Relaxed structures: Pnnm CaBr2(100) on Pm-3m BaSnO3(100)

3 cells of CaBr2(100) on 5 of BaSnO3(100), with [001] along [010]; the film is strained by −0.4% and −4.8% in the plane and +2.2% along its normal. The learned potential PET-MAD placed the film on the substrate, for up to three pairs of terminations. DFT then relaxed up to 6 Å on each side of the interface, with the rest of the substrate held and the rest of the film rigid, and the same atoms of each slab alone.

The interface (25 Ba, 36 Br, 18 Ca, 75 O and 25 Sn atoms), relaxed in r2SCAN+rVV10:
179
Lattice="4.1233 0 0 0 20.6164 0 0 0 56" pbc="T T F"
O 2.064 -0.002 7.056
Sn 2.06 2.06 7.074
O 4.122 2.059 7.056
O 2.064 4.122 7.056
Sn 2.06 6.184 7.074
O 4.122 6.182 7.056
O 2.064 8.245 7.056
Sn 2.06 10.307 7.074
O 4.122 10.306 7.056
O 2.064 12.368 7.056
Sn 2.06 14.43 7.074
O 4.122 14.429 7.056
O 2.064 16.491 7.056
Sn 2.06 18.553 7.074
O 4.122 18.552 7.056
Ba 4.122 4.12 9.047
Ba 4.122 8.243 9.047
Ba 4.122 12.366 9.047
Ba 4.122 16.49 9.047
Ba 4.122 20.613 9.047
O 2.062 2.061 9.101
O 2.062 6.184 9.101
O 2.062 10.307 9.101
O 2.062 14.43 9.101
O 2.062 18.554 9.101
O 2.064 -0.002 11.157
O 0.001 2.061 11.156
Sn 2.062 2.06 11.162
O 2.064 4.122 11.157
O 0.001 6.184 11.156
Sn 2.062 6.183 11.162
O 2.064 8.245 11.157
O 0.001 10.308 11.156
Sn 2.062 10.306 11.162
O 2.064 12.368 11.157
O 0.001 14.431 11.156
Sn 2.062 14.43 11.162
O 2.064 16.491 11.157
O 0.001 18.554 11.156
Sn 2.062 18.553 11.162
Ba 0 0 13.217
O 2.062 2.062 13.217
Ba 0 4.123 13.217
O 2.062 6.185 13.217
Ba 0 8.246 13.217
O 2.062 10.308 13.217
Ba 0 12.37 13.217
O 2.062 14.431 13.217
Ba 0 16.493 13.217
O 2.062 18.555 13.217
O 2.062 0 15.279
O 0 2.062 15.279
Sn 2.062 2.062 15.279
O 2.062 4.123 15.279
O 0 6.185 15.279
Sn 2.062 6.185 15.279
O 2.062 8.246 15.279
O 0 10.308 15.279
Sn 2.062 10.308 15.279
O 2.062 12.37 15.279
O 0 14.431 15.279
Sn 2.062 14.431 15.279
O 2.062 16.493 15.279
O 0 18.555 15.279
Sn 2.062 18.555 15.279
Ba 0 0 17.34
O 2.062 2.062 17.34
Ba 0 4.123 17.34
O 2.062 6.185 17.34
Ba 0 8.246 17.34
O 2.062 10.308 17.34
Ba 0 12.37 17.34
O 2.062 14.431 17.34
Ba 0 16.493 17.34
O 2.062 18.555 17.34
O 2.062 0 19.402
O 0 2.062 19.402
Sn 2.062 2.062 19.402
O 2.062 4.123 19.402
O 0 6.185 19.402
Sn 2.062 6.185 19.402
O 2.062 8.246 19.402
O 0 10.308 19.402
Sn 2.062 10.308 19.402
O 2.062 12.37 19.402
O 0 14.431 19.402
Sn 2.062 14.431 19.402
O 2.062 16.493 19.402
O 0 18.555 19.402
Sn 2.062 18.555 19.402
Ba 0 0 21.443
Ba 0 4.121 21.441
Ba 0 8.249 21.443
Ba 0 12.368 21.443
Ba 0 16.494 21.443
O 2.062 2.061 21.462
O 2.061 6.185 21.46
O 2.062 10.307 21.464
O 2.062 14.428 21.46
O 2.061 18.559 21.46
O 2.061 0.002 23.515
O 0 2.062 23.511
Sn 2.061 2.062 23.544
O 2.061 4.122 23.506
Sn 2.061 6.184 23.535
O 4.123 6.185 23.506
O 2.061 8.246 23.51
O 0 10.301 23.515
Sn 2.061 10.305 23.548
O 2.062 12.367 23.512
O 0 14.433 23.502
Sn 2.061 14.435 23.537
O 2.061 16.494 23.501
Sn 2.061 18.554 23.538
O 4.123 18.557 23.505
Ba 4.123 4.126 25.439
Ba 4.123 12.377 25.432
Ba 0 20.61 25.447
Ba 4.122 8.23 25.45
Ba 4.121 16.497 25.453
O 2.061 2.07 25.586
O 2.061 6.188 25.569
O 2.061 10.296 25.591
O 2.062 14.444 25.571
O 2.06 18.548 25.571
Br 4.077 5.72 28.697
Br 4.077 18.978 28.658
Br 4.066 12.893 28.86
Ca 2.015 5.051 30.425
Ca 2.005 11.973 30.451
Ca 2.015 18.69 30.484
Br 2.01 0.566 31.965
Br 2.009 7.443 32.013
Br 2.009 14.357 32.033
Br 4.076 3.936 32.115
Br 4.067 10.798 32.092
Br 4.075 17.739 32.255
Ca 4.071 1.543 33.729
Ca 4.071 8.425 33.745
Ca 4.07 15.301 33.765
Br 2.009 2.665 35.36
Br 2.009 9.537 35.36
Br 2.009 16.409 35.36
Br 4.071 6.103 35.492
Br 4.071 12.975 35.492
Br 4.071 19.848 35.492
Ca 2.01 4.987 37.11
Ca 2.01 11.859 37.11
Ca 2.01 18.732 37.11
Br 4.072 3.874 38.734
Br 4.072 10.747 38.734
Br 4.072 17.619 38.734
Br 2.011 0.435 38.857
Br 2.011 7.308 38.857
Br 2.011 14.18 38.857
Ca 4.071 1.548 40.479
Ca 4.071 8.42 40.479
Ca 4.071 15.292 40.479
Br 2.009 2.665 42.098
Br 2.009 9.537 42.098
Br 2.009 16.409 42.098
Br 4.071 6.103 42.23
Br 4.071 12.975 42.23
Br 4.071 19.848 42.23
Ca 2.01 5 43.863
Ca 2.01 11.872 43.863
Ca 2.01 18.744 43.863
Br 2.008 0.59 45.35
Br 2.008 7.462 45.35
Br 2.008 14.334 45.35
Br 4.069 4.102 45.666
Br 4.069 10.974 45.666
Br 4.069 17.847 45.666
Ca 4.07 1.583 47.112
Ca 4.07 8.455 47.112
Ca 4.07 15.327 47.112
Br 2.008 1.931 48.924
Br 2.008 8.803 48.924
Br 2.008 15.676 48.924

The strained slab of Pnnm CaBr2(100) alone (36 Br and 18 Ca atoms), relaxed in r2SCAN+rVV10:
54
Lattice="4.1233 0 0 0 20.6164 0 0 0 33.6" pbc="T T F"
Br 4.07 5.356 6.674
Br 4.069 12.225 6.673
Br 4.071 19.107 6.676
Ca 2.008 4.997 8.488
Ca 2.008 11.87 8.488
Ca 2.008 18.743 8.486
Br 2.008 0.655 9.922
Br 2.007 7.528 9.923
Br 2.007 14.401 9.922
Br 4.07 4.015 10.261
Br 4.071 10.887 10.262
Br 4.07 17.757 10.257
Ca 4.069 1.538 11.729
Ca 4.069 8.411 11.729
Ca 4.07 15.283 11.729
Br 2.008 2.639 13.363
Br 2.008 9.511 13.363
Br 2.008 16.383 13.363
Br 4.07 6.077 13.494
Br 4.07 12.949 13.494
Br 4.07 19.822 13.494
Ca 2.009 4.961 15.113
Ca 2.009 11.833 15.113
Ca 2.009 18.706 15.113
Br 4.071 3.849 16.737
Br 4.071 10.721 16.737
Br 4.071 17.593 16.737
Br 2.01 0.409 16.859
Br 2.01 7.282 16.859
Br 2.01 14.154 16.859
Ca 4.07 1.522 18.481
Ca 4.07 8.394 18.481
Ca 4.07 15.266 18.481
Br 2.008 2.639 20.101
Br 2.008 9.511 20.101
Br 2.008 16.383 20.101
Br 4.07 6.077 20.233
Br 4.07 12.949 20.233
Br 4.07 19.822 20.233
Ca 2.008 4.974 21.866
Ca 2.008 11.846 21.866
Ca 2.008 18.718 21.866
Br 2.007 0.564 23.353
Br 2.007 7.436 23.353
Br 2.007 14.308 23.353
Br 4.068 4.076 23.669
Br 4.068 10.948 23.669
Br 4.068 17.821 23.669
Ca 4.069 1.557 25.114
Ca 4.069 8.429 25.114
Ca 4.069 15.301 25.114
Br 2.007 1.905 26.927
Br 2.007 8.777 26.927
Br 2.007 15.65 26.927
